Relaxed crystal structures

Hg5In2Te8 (I-4m2), relaxed in r2SCAN+rVV10:
{"group": "I-4m2", "cell": {"a": 9.068, "c": 12.667}, "sites": [["Hg", "2b", 0, 0, 0.5], ["Hg", "8h", 0.2759, 0.7759, 0.25], ["In", "4f", 0, 0.5, -0.0009], ["Te", "8i", 0.2276, 0, 0.1057], ["Te", "8i", 0.2498, 0, 0.6327]]}

Hg3Al2Te6 (C2), relaxed in r2SCAN+rVV10:
{"group": "C2", "cell": {"a": 6.367, "b": 18.281, "c": 6.256, "beta": 89.72}, "sites": [["Al", "2b", 0, 0.5, 0.5], ["Al", "2a", 0, 0.6611, 0], ["Hg", "2b", 0, 0.1553, 0.5], ["Hg", "2a", 0, 0.3526, 0], ["Hg", "2b", 0, 0.8344, 0.5], ["Te", "4c", 0.259, 0.0723, 0.2261], ["Te", "4c", 0.2518, 0.2454, 0.7711], ["Te", "4c", 0.2702, 0.4334, 0.2512]]}

Hg3Te2At2 (I213), relaxed in r2SCAN+rVV10:
{"group": "I2_13", "cell": {"a": 10.121}, "sites": [["Hg", "12b", 0.3003, 0, 0.25], ["Te", "8a", 0.2656, 0.2656, 0.2656], ["At", "8a", 0.0061, 0.0061, 0.0061]]}

Hg3Te2At2 (R-3m), relaxed in r2SCAN+rVV10:
{"group": "R-3m", "cell": {"a": 7.323, "c": 16.96}, "sites": [["Hg", "9d", 0.5, 0, 0.5], ["Te", "6c", 0, 0, 0.2652], ["At", "3a", 0, 0, 0], ["At", "3b", 0, 0, 0.5]]}

Hg2TeAt2 (P3), relaxed in r2SCAN+rVV10:
{"group": "P3", "cell": {"a": 8.182, "c": 7.308}, "sites": [["Hg", "3d", 0.5703, -0.0153, 0], ["Hg", "1a", 0, 0, 0.4936], ["Te", "1b", "1/3", "2/3", 0.1995], ["Te", "1c", "2/3", "1/3", 0.859], ["At", "1a", 0, 0, 0.103], ["At", "3d", 0.2403, -0.1209, 0.6558]]}

Hg3Te2At2 (I212121), relaxed in r2SCAN+rVV10:
{"group": "I2_12_12_1", "cell": {"a": 9.501, "b": 9.968, "c": 10.856}, "sites": [["Hg", "4a", 0.1902, 0, 0.25], ["Hg", "4b", 0.25, 0.7072, 0], ["Hg", "4c", 0, 0.25, 0.799], ["Te", "8d", 0.2188, 0.2701, 0.2526], ["At", "8d", 0.0102, 0.0084, 0.9855]]}
